Relaxed crystal structures

FeCuAsI (P21/m), relaxed in r2SCAN+rVV10:
{"group": "P2_1/m", "cell": {"a": 3.379, "b": 3.888, "c": 12.323, "beta": 90.15}, "sites": [["Fe", "2e", 0.2325, 0.25, 0.4999], ["Cu", "2e", 0.7419, 0.25, 0.6623], ["As", "2e", 0.7381, 0.25, 0.3602], ["I", "2e", 0.7515, 0.25, 0.8694]]}

FeCuAsI (P4/nmm), relaxed in r2SCAN+rVV10:
{"group": "P4/nmm", "origin": 2, "cell": {"a": 3.932, "c": 11.855}, "sites": [["Fe", "2a", 0.75, 0.25, 0], ["As", "2c", 0.25, 0.25, 0.1151], ["Cu", "2b", 0.75, 0.25, 0.5], ["I", "2c", 0.25, 0.25, 0.6477]]}

FeCuAsI (R-3m), relaxed in r2SCAN+rVV10:
{"group": "R-3m", "cell": {"a": 3.999, "c": 39.402}, "sites": [["Cu", "6c", 0, 0, 0.3526], ["As", "6c", 0, 0, 0.7097], ["Fe", "6c", 0, 0, 0.062], ["I", "6c", 0, 0, 0.1241]]}

FeCuAsI (P21/c), relaxed in r2SCAN+rVV10:
{"group": "P2_1/c", "cell": {"a": 48.27, "b": 6.1, "c": 5.535, "beta": 91.31}, "sites": [["Fe", "4e", 0.0171, 0.2044, 0.007], ["As", "4e", 0.017, 0.5732, 0.2097], ["Fe", "4e", 0.0513, 0.7957, 1.0066], ["As", "4e", 0.0515, 0.4255, 0.8038], ["Fe", "4e", 0.0856, 0.2046, 1.0211], ["As", "4e", 0.0852, 0.5727, 0.2233], ["Fe", "4e", 0.1198, 0.7961, 1.0178], ["As", "4e", 0.1202, 0.4306, 0.8197], ["Fe", "4e", 0.1536, 0.1979, 1.0422], ["As", "4e", 0.1531, 0.5628, 0.2307], ["Cu", "4e", 0.1851, 0.7705, 1.01], ["I", "4e", 0.2089, 0.0477, 0.2794], ["I", "4e", 0.2708, -0.0029, 0.7927], ["Cu", "4e", 0.3046, 0.2826, 0.0214], ["Cu", "4e", 0.3053, 0.717, 0.0221], ["I", "4e", 0.3392, 0.0016, 0.2503], ["I", "4e", 0.4008, -0.0001, 0.7777], ["Cu", "4e", 0.435, 0.2824, 0.007], ["Cu", "4e", 0.435, 0.7176, 0.007], ["I", "4e", 0.4692, 0.0001, 0.2363]]}

FeCuAsI (P21/c), relaxed in r2SCAN+rVV10:
{"group": "P2_1/c", "cell": {"a": 49.692, "b": 6.09, "c": 5.502, "beta": 91.13}, "sites": [["Fe", "4e", 0.0167, 0.2044, 0.007], ["As", "4e", 0.0168, 0.5738, 0.2088], ["Fe", "4e", 0.0499, 0.7958, 0.0046], ["As", "4e", 0.0497, 0.4276, 0.8031], ["Fe", "4e", 0.0831, 0.205, 0.0186], ["As", "4e", 0.0837, 0.5734, 0.2216], ["Fe", "4e", 0.1173, 0.7951, 0.0131], ["As", "4e", 0.1155, 0.4348, 0.8148], ["Cu", "4e", 0.1478, 0.2116, 0.0359], ["As", "4e", 0.1546, 0.5647, 0.2378], ["Fe", "4e", 0.1852, 0.7673, 0.0154], ["I", "4e", 0.2159, 0.0125, 0.2826], ["I", "4e", 0.2762, 0.9997, 0.7973], ["Cu", "4e", 0.3095, 0.282, 0.0257], ["Cu", "4e", 0.3096, 0.7179, 0.026], ["I", "4e", 0.343, 0.0001, 0.2541], ["I", "4e", 0.4031, 0, 0.7797], ["Cu", "4e", 0.4365, 0.2818, 0.0084], ["Cu", "4e", 0.4365, 0.7182, 0.0084], ["I", "4e", 0.4699, 0, 0.2372]]}

FeCuAsI (P21), relaxed in r2SCAN+rVV10:
{"group": "P2_1", "cell": {"a": 48.058, "b": 6.02, "c": 5.678, "beta": 90.49}, "sites": [["Fe", "2a", 0.0177, 0.2031, 0.7568], ["Fe", "2a", 0.0177, 0.304, 0.2568], ["As", "2a", 0.0174, 0.5821, 0.9586], ["As", "2a", 0.0174, 0.925, 0.4588], ["Fe", "2a", 0.0519, 0.8013, 0.7483], ["Fe", "2a", 0.052, 0.704, 0.2486], ["As", "2a", 0.0517, 0.4327, 0.5518], ["As", "2a", 0.0517, 0.0736, 0.05], ["Fe", "2a", 0.0858, 0.2029, 0.764], ["Fe", "2a", 0.0854, 0.3052, 0.2645], ["As", "2a", 0.086, 0.5813, 0.9626], ["As", "2a", 0.0862, 0.9245, 0.4653], ["Fe", "2a", 0.1225, 0.8083, 0.7445], ["Fe", "2a", 0.1207, 0.6978, 0.2473], ["As", "2a", 0.1209, 0.4373, 0.5632], ["As", "2a", 0.1196, 0.0659, 0.0634], ["Fe", "2a", 0.1499, 0.1845, 0.7655], ["Fe", "2a", 0.1505, 0.3043, 0.269], ["As", "2a", 0.1558, 0.5606, 0.9669], ["As", "2a", 0.1566, 0.9396, 0.4348], ["Cu", "2a", 0.1831, 0.8005, 0.7468], ["I", "2a", 0.2129, 0.0517, 0.9996], ["I", "2a", 0.2102, 0.5124, 0.4769], ["Cu", "2a", 0.2442, 0.2804, 0.7253], ["Cu", "2a", 0.2422, 0.7677, 0.2381], ["I", "2a", 0.2755, 0.0217, 0.4827], ["I", "2a", 0.2755, 0.53, -0.0157], ["Cu", "2a", 0.3071, 0.2754, 0.2354], ["Cu", "2a", 0.3079, 0.7775, 0.7375], ["I", "2a", 0.3397, 0.0277, -0.0109], ["I", "2a", 0.3395, 0.525, 0.4881], ["Cu", "2a", 0.3718, 0.2769, 0.7401], ["Cu", "2a", 0.3716, 0.7756, 0.2414], ["I", "2a", 0.4038, 0.0258, 0.493], ["I", "2a", 0.4038, 0.5266, -0.0068], ["Cu", "2a", 0.4358, 0.2761, 0.2453], ["Cu", "2a", 0.4359, 0.7763, 0.7455], ["I", "2a", 0.4679, 0.0264, -0.0023], ["I", "2a", 0.4679, 0.5261, 0.4977], ["Cu", "2a", 0.5, 0.2762, 0.7499]]}

FeCuAsI (Cm), relaxed in r2SCAN+rVV10:
{"group": "Cm", "cell": {"a": 6.785, "b": 4.127, "c": 6.586, "beta": 102}, "sites": [["Fe", "2a", 0, 0, 0], ["Cu", "2a", 0.209, 0, 0.3732], ["As", "2a", 0.3531, 0, 0.0779], ["I", "2a", 0.9213, 0, 0.5846]]}

FeCuAsI (C2/m), relaxed in r2SCAN+rVV10:
{"group": "C2/m", "cell": {"a": 7.302, "b": 3.547, "c": 13.754, "beta": 99.57}, "sites": [["Fe", "4i", 0.1228, 0, 0.4467], ["Cu", "4i", 0.4657, 0, 0.3092], ["As", "4i", 0.208, 0, 0.6238], ["I", "4i", 0.392, 0, 0.127]]}

FeCuAsI (P4/nmm), relaxed in r2SCAN+rVV10:
{"group": "P4/nmm", "origin": 2, "cell": {"a": 3.706, "c": 12.105}, "sites": [["Cu", "2a", 0.75, 0.25, 0], ["Fe", "2c", 0.25, 0.25, 0.1653], ["As", "2c", 0.25, 0.25, 0.8559], ["I", "2c", 0.25, 0.25, 0.3707]]}

FeCuAsI (C2/m), relaxed in r2SCAN+rVV10:
{"group": "C2/m", "cell": {"a": 48.252, "b": 3.926, "c": 6.933, "beta": 89.87}, "sites": [["Fe", "4i", 0.1721, 0, 0.4447], ["Fe", "4i", 0.2281, 0, 0.0765], ["Fe", "4i", 0.2521, 0, 0.7519], ["Fe", "4i", 0.3031, 0, 0.6985], ["Cu", "4i", 0.0248, 0, 0.4496], ["Cu", "4i", 0.1497, 0, 0.7994], ["Cu", "4i", 0.3549, 0, 0.7733], ["Cu", "4i", 0.4952, 0, 0.3199], ["As", "4i", 0.1772, 0, 0.0966], ["As", "4i", 0.2237, 0, 0.4417], ["As", "4i", 0.2793, 0, 0.1264], ["As", "4i", 0.3223, 0, 0.3471], ["I", "4i", 0.0337, 0, 0.8138], ["I", "4i", 0.1171, 0, 0.4235], ["I", "4i", 0.3864, 0, 0.0834], ["I", "4i", 0.4512, 0, 0.7254]]}
